Relaxed structures: Rh(001) on Ta2O5(100) (B-type pentoxide structure)

The metal film is strained to fit the substrate, and the learned potential PET-MAD placed it. DFT then relaxed the substrate's upper half and the film's two nearest planes, with the rest of the film rigid.

The interface (80 O, 56 Rh and 32 Ta atoms), relaxed in r2SCAN+rVV10:
168
Lattice="0 5.5122 0 -19.383 0 0 0 0 29.8215" pbc="T T F"
O -19.236 0.429 5.5
O -14.391 0.429 5.5
O -9.545 0.429 5.5
O -4.699 0.429 5.5
O -14.681 3.185 5.5
O -9.835 3.185 5.5
O -4.989 3.185 5.5
O -0.143 3.185 5.5
O -16.825 0.17 6.339
O -11.979 0.17 6.339
O -7.133 0.17 6.339
O -2.287 0.17 6.339
Ta -15.615 1.677 6.302
Ta -10.769 1.677 6.302
Ta -5.923 1.677 6.302
Ta -1.078 1.677 6.302
O -17.093 2.927 6.341
O -12.247 2.927 6.341
O -7.401 2.927 6.341
O -2.555 2.927 6.341
Ta -18.303 4.433 6.303
Ta -13.458 4.433 6.303
Ta -8.612 4.433 6.303
Ta -3.766 4.433 6.303
O -15.024 1.773 8.095
O -10.179 1.773 8.095
O -5.333 1.773 8.095
O -0.487 1.773 8.095
O -18.896 4.529 8.094
O -14.05 4.529 8.094
O -9.205 4.529 8.094
O -4.359 4.529 8.094
O -17.238 0.889 9.439
O -12.393 0.889 9.439
O -7.547 0.889 9.439
O -2.701 0.889 9.439
O -16.682 3.645 9.439
O -11.836 3.645 9.439
O -6.991 3.645 9.439
O -2.145 3.645 9.439
Ta -15.734 2.117 9.828
Ta -10.888 2.117 9.828
Ta -6.042 2.117 9.828
Ta -1.196 2.117 9.828
Ta -18.187 4.873 9.827
Ta -13.341 4.873 9.827
Ta -8.495 4.873 9.827
Ta -3.649 4.873 9.827
O -14.888 0.32 10.637
O -10.042 0.32 10.637
O -5.196 0.32 10.637
O -0.35 0.32 10.637
O -19.033 3.076 10.637
O -14.187 3.076 10.637
O -9.341 3.076 10.637
O -4.495 3.076 10.637
O -11.765 2.01 11.74
O -6.923 2.018 11.748
O -12.458 4.767 11.741
O -7.625 4.77 11.748
O -16.602 2.012 11.753
O -2.067 2.007 11.76
O -17.305 4.774 11.752
O -2.778 4.763 11.759
Ta -10.918 0.221 12.544
Ta -6.076 0.212 12.543
Ta -18.153 2.966 12.54
Ta -13.31 2.976 12.546
Ta -15.772 0.224 12.602
Ta -1.216 0.205 12.554
Ta -8.453 2.982 12.592
Ta -3.628 2.963 12.556
O -19.072 1.418 12.929
O -14.25 1.447 12.934
O -4.56 1.419 12.931
O -9.967 4.21 12.939
O -5.154 4.177 12.926
O -0.29 4.171 12.929
O -9.427 1.457 12.96
O -14.795 4.209 12.964
O -11.686 0.54 14.28
O -1.817 0.471 14.328
O -6.783 0.631 14.266
O -3.037 3.226 14.337
O -12.526 3.285 14.272
O -17.459 3.392 14.266
O -7.78 3.352 14.334
O -16.399 0.589 14.353
O -0.187 2.273 15.581
O -4.684 5.026 15.56
O -14.752 2.376 15.726
O -10.122 2.456 15.671
O -14.089 5.147 15.744
O -9.367 5.199 15.698
Ta -10.902 0.698 15.994
Ta -13.241 3.441 16.017
Ta -6.177 0.606 16.066
Ta -15.612 0.677 16.132
Ta -1.177 0.748 16.105
Ta -18.063 3.364 16.063
Ta -8.59 3.442 16.091
Ta -3.693 3.501 16.109
O -5.168 2.234 16.412
O -19.09 4.987 16.419
O -7.724 1.75 16.562
O -2.669 1.81 16.617
O -16.511 4.489 16.557
O -2.211 4.578 16.621
O -17.248 1.774 16.787
O -11.801 4.63 16.82
O -12.307 1.882 16.945
O -6.959 4.538 16.869
Rh -16.26 1.747 18.607
Rh -5.254 1.744 18.558
Rh -19.145 1.755 18.628
Rh -13.642 1.763 18.587
Rh -10.771 1.77 18.588
Rh -8.058 1.754 18.584
Rh -2.474 1.763 18.634
Rh -19.101 4.502 18.552
Rh -16.31 4.503 18.591
Rh -13.594 4.505 18.637
Rh -10.739 4.523 18.597
Rh -8.111 4.508 18.608
Rh -5.224 4.51 18.603
Rh -2.514 4.519 18.628
Rh -17.722 0.382 20.415
Rh -14.962 0.409 20.423
Rh -12.173 0.403 20.428
Rh -9.428 0.421 20.399
Rh -6.625 0.429 20.424
Rh -3.908 0.394 20.403
Rh -1.108 0.414 20.445
Rh -6.649 3.138 20.418
Rh -17.743 3.185 20.425
Rh -14.951 3.162 20.409
Rh -12.201 3.163 20.437
Rh -9.424 3.161 20.41
Rh -3.879 3.175 20.438
Rh -1.081 3.156 20.406
Rh -19.107 1.781 22.25
Rh -16.338 1.781 22.25
Rh -13.569 1.781 22.25
Rh -10.8 1.781 22.25
Rh -8.031 1.781 22.25
Rh -5.262 1.781 22.25
Rh -2.493 1.781 22.25
Rh -19.107 4.537 22.25
Rh -16.338 4.537 22.25
Rh -13.569 4.537 22.25
Rh -10.8 4.537 22.25
Rh -8.031 4.537 22.25
Rh -5.262 4.537 22.25
Rh -2.493 4.537 22.25
Rh -17.722 0.403 24.144
Rh -14.953 0.403 24.144
Rh -12.184 0.403 24.144
Rh -9.415 0.403 24.144
Rh -6.646 0.403 24.144
Rh -3.877 0.403 24.144
Rh -1.108 0.403 24.144
Rh -17.722 3.159 24.144
Rh -14.953 3.159 24.144
Rh -12.184 3.159 24.144
Rh -9.415 3.159 24.144
Rh -6.646 3.159 24.144
Rh -3.877 3.159 24.144
Rh -1.108 3.159 24.144

The substrate's slab alone (80 O and 32 Ta atoms), relaxed in r2SCAN+rVV10:
112
Lattice="0 5.5122 0 -19.383 0 0 0 0 29.8215" pbc="T T F"
O -19.236 0.429 5.5
O -14.391 0.429 5.5
O -9.545 0.429 5.5
O -4.699 0.429 5.5
O -14.681 3.185 5.5
O -9.835 3.185 5.5
O -4.989 3.185 5.5
O -0.143 3.185 5.5
O -16.825 0.17 6.339
O -11.979 0.17 6.339
O -7.133 0.17 6.339
O -2.287 0.17 6.339
Ta -15.615 1.677 6.302
Ta -10.769 1.677 6.302
Ta -5.923 1.677 6.302
Ta -1.078 1.677 6.302
O -17.093 2.927 6.341
O -12.247 2.927 6.341
O -7.401 2.927 6.341
O -2.555 2.927 6.341
Ta -18.303 4.433 6.303
Ta -13.458 4.433 6.303
Ta -8.612 4.433 6.303
Ta -3.766 4.433 6.303
O -15.024 1.773 8.095
O -10.179 1.773 8.095
O -5.333 1.773 8.095
O -0.487 1.773 8.095
O -18.896 4.529 8.094
O -14.05 4.529 8.094
O -9.205 4.529 8.094
O -4.359 4.529 8.094
O -17.238 0.889 9.439
O -12.393 0.889 9.439
O -7.547 0.889 9.439
O -2.701 0.889 9.439
O -16.682 3.645 9.439
O -11.836 3.645 9.439
O -6.991 3.645 9.439
O -2.145 3.645 9.439
Ta -15.734 2.117 9.828
Ta -10.888 2.117 9.828
Ta -6.042 2.117 9.828
Ta -1.196 2.117 9.828
Ta -18.187 4.873 9.827
Ta -13.341 4.873 9.827
Ta -8.495 4.873 9.827
Ta -3.649 4.873 9.827
O -14.888 0.32 10.637
O -10.042 0.32 10.637
O -5.196 0.32 10.637
O -0.35 0.32 10.637
O -19.033 3.076 10.637
O -14.187 3.076 10.637
O -9.341 3.076 10.637
O -4.495 3.076 10.637
O -16.612 2.013 11.748
O -11.766 2.013 11.747
O -6.922 2.013 11.747
O -2.075 2.009 11.75
O -17.307 4.768 11.748
O -12.462 4.769 11.747
O -7.617 4.769 11.748
O -2.771 4.765 11.75
Ta -15.763 0.216 12.557
Ta -10.917 0.216 12.556
Ta -6.072 0.216 12.56
Ta -1.226 0.215 12.559
Ta -18.157 2.972 12.56
Ta -13.311 2.972 12.557
Ta -8.465 2.972 12.557
Ta -3.62 2.971 12.558
O -19.105 1.442 12.947
O -14.257 1.444 12.946
O -9.414 1.445 12.949
O -4.57 1.442 12.945
O -14.814 4.201 12.949
O -9.971 4.2 12.946
O -5.124 4.199 12.947
O -0.277 4.198 12.946
O -1.93 0.524 14.297
O -16.469 0.57 14.289
O -11.631 0.562 14.287
O -6.783 0.576 14.289
O -17.45 3.327 14.291
O -12.596 3.319 14.287
O -7.757 3.331 14.288
O -2.918 3.278 14.299
O -4.75 4.862 15.936
O -0.088 2.087 15.954
O -14.681 2.197 16.026
O -9.862 2.217 16.021
O -14.374 4.953 16.049
O -9.535 4.973 16.041
Ta -6.202 0.632 16.086
Ta -1.339 0.629 16.09
Ta -15.867 0.663 16.077
Ta -11.037 0.669 16.076
Ta -18.027 3.384 16.09
Ta -13.185 3.418 16.079
Ta -8.36 3.422 16.076
Ta -3.512 3.391 16.089
O -4.96 2.104 16.173
O -19.282 4.843 16.163
O -7.448 1.903 16.848
O -16.794 4.655 16.846
O -17.093 1.899 16.917
O -12.274 1.907 16.887
O -2.506 1.898 16.892
O -11.947 4.663 16.877
O -7.124 4.657 16.914
O -2.346 4.654 16.898

The substrate's slab alone (80 O and 32 Ta atoms), relaxed in r2SCAN+rVV10:
112
Lattice="0 5.5122 0 -19.383 0 0 0 0 29.8215" pbc="T T F"
O -19.236 0.429 5.5
O -14.391 0.429 5.5
O -9.545 0.429 5.5
O -4.699 0.429 5.5
O -14.681 3.185 5.5
O -9.835 3.185 5.5
O -4.989 3.185 5.5
O -0.143 3.185 5.5
O -16.825 0.17 6.339
O -11.979 0.17 6.339
O -7.133 0.17 6.339
O -2.287 0.17 6.339
Ta -15.615 1.677 6.302
Ta -10.769 1.677 6.302
Ta -5.923 1.677 6.302
Ta -1.078 1.677 6.302
O -17.093 2.927 6.341
O -12.247 2.927 6.341
O -7.401 2.927 6.341
O -2.555 2.927 6.341
Ta -18.303 4.433 6.303
Ta -13.458 4.433 6.303
Ta -8.612 4.433 6.303
Ta -3.766 4.433 6.303
O -15.024 1.773 8.095
O -10.179 1.773 8.095
O -5.333 1.773 8.095
O -0.487 1.773 8.095
O -18.896 4.529 8.094
O -14.05 4.529 8.094
O -9.205 4.529 8.094
O -4.359 4.529 8.094
O -17.238 0.889 9.439
O -12.393 0.889 9.439
O -7.547 0.889 9.439
O -2.701 0.889 9.439
O -16.682 3.645 9.439
O -11.836 3.645 9.439
O -6.991 3.645 9.439
O -2.145 3.645 9.439
Ta -15.734 2.117 9.828
Ta -10.888 2.117 9.828
Ta -6.042 2.117 9.828
Ta -1.196 2.117 9.828
Ta -18.187 4.873 9.827
Ta -13.341 4.873 9.827
Ta -8.495 4.873 9.827
Ta -3.649 4.873 9.827
O -14.888 0.32 10.637
O -10.042 0.32 10.637
O -5.196 0.32 10.637
O -0.35 0.32 10.637
O -19.033 3.076 10.637
O -14.187 3.076 10.637
O -9.341 3.076 10.637
O -4.495 3.076 10.637
O -16.61 2.011 11.747
O -11.764 2.011 11.747
O -6.918 2.011 11.747
O -2.073 2.011 11.747
O -17.31 4.767 11.747
O -12.464 4.767 11.747
O -7.619 4.767 11.747
O -2.773 4.767 11.747
Ta -15.764 0.215 12.556
Ta -10.918 0.215 12.556
Ta -6.072 0.215 12.556
Ta -1.227 0.215 12.556
Ta -18.156 2.971 12.556
Ta -13.311 2.971 12.556
Ta -8.465 2.971 12.556
Ta -3.619 2.971 12.556
O -19.106 1.443 12.945
O -14.26 1.443 12.945
O -9.414 1.443 12.945
O -4.568 1.443 12.945
O -14.814 4.199 12.945
O -9.969 4.199 12.945
O -5.123 4.199 12.945
O -0.277 4.199 12.945
O -16.474 0.555 14.289
O -11.628 0.555 14.289
O -6.782 0.555 14.289
O -1.936 0.555 14.289
O -17.446 3.311 14.288
O -12.601 3.311 14.288
O -7.755 3.311 14.288
O -2.909 3.311 14.288
O -14.67 2.155 16.042
O -9.824 2.155 16.042
O -4.978 2.155 16.042
O -0.132 2.155 16.042
O -19.248 4.912 16.042
O -14.402 4.912 16.042
O -9.556 4.912 16.042
O -4.71 4.912 16.042
Ta -15.881 0.65 16.079
Ta -11.035 0.65 16.079
Ta -6.189 0.65 16.079
Ta -1.344 0.65 16.079
Ta -18.038 3.406 16.079
Ta -13.192 3.406 16.079
Ta -8.346 3.406 16.079
Ta -3.5 3.406 16.079
O -17.104 1.897 16.882
O -12.258 1.897 16.882
O -7.412 1.897 16.882
O -2.566 1.897 16.882
O -16.814 4.653 16.882
O -11.968 4.653 16.882
O -7.122 4.653 16.882
O -2.276 4.653 16.882

The strained film alone (56 Rh atoms), relaxed in r2SCAN+rVV10:
56
Lattice="0 5.5122 0 -19.383 0 0 0 0 29.8215" pbc="T T F"
Rh -19.071 0.347 19.04
Rh -16.302 0.347 19.04
Rh -13.533 0.347 19.04
Rh -10.764 0.347 19.04
Rh -7.995 0.347 19.04
Rh -5.226 0.347 19.04
Rh -2.457 0.347 19.04
Rh -19.071 3.103 19.04
Rh -16.302 3.103 19.04
Rh -13.533 3.103 19.04
Rh -10.764 3.103 19.04
Rh -7.995 3.103 19.04
Rh -5.226 3.103 19.04
Rh -2.457 3.103 19.04
Rh -17.692 1.727 20.788
Rh -14.923 1.727 20.788
Rh -12.154 1.727 20.788
Rh -9.385 1.727 20.788
Rh -6.616 1.727 20.788
Rh -3.847 1.727 20.788
Rh -1.078 1.727 20.788
Rh -17.692 4.483 20.788
Rh -14.923 4.483 20.788
Rh -12.154 4.483 20.788
Rh -9.385 4.483 20.788
Rh -6.616 4.483 20.788
Rh -3.847 4.483 20.788
Rh -1.078 4.483 20.788
Rh -19.076 0.349 22.625
Rh -16.307 0.349 22.625
Rh -13.538 0.349 22.625
Rh -10.769 0.349 22.625
Rh -8 0.349 22.625
Rh -5.231 0.349 22.625
Rh -2.462 0.349 22.625
Rh -19.076 3.105 22.625
Rh -16.307 3.105 22.625
Rh -13.538 3.105 22.625
Rh -10.769 3.105 22.625
Rh -8 3.105 22.625
Rh -5.231 3.105 22.625
Rh -2.462 3.105 22.625
Rh -17.692 1.727 24.519
Rh -14.923 1.727 24.519
Rh -12.154 1.727 24.519
Rh -9.385 1.727 24.519
Rh -6.616 1.727 24.519
Rh -3.847 1.727 24.519
Rh -1.078 1.727 24.519
Rh -17.692 4.483 24.519
Rh -14.923 4.483 24.519
Rh -12.154 4.483 24.519
Rh -9.385 4.483 24.519
Rh -6.616 4.483 24.519
Rh -3.847 4.483 24.519
Rh -1.078 4.483 24.519
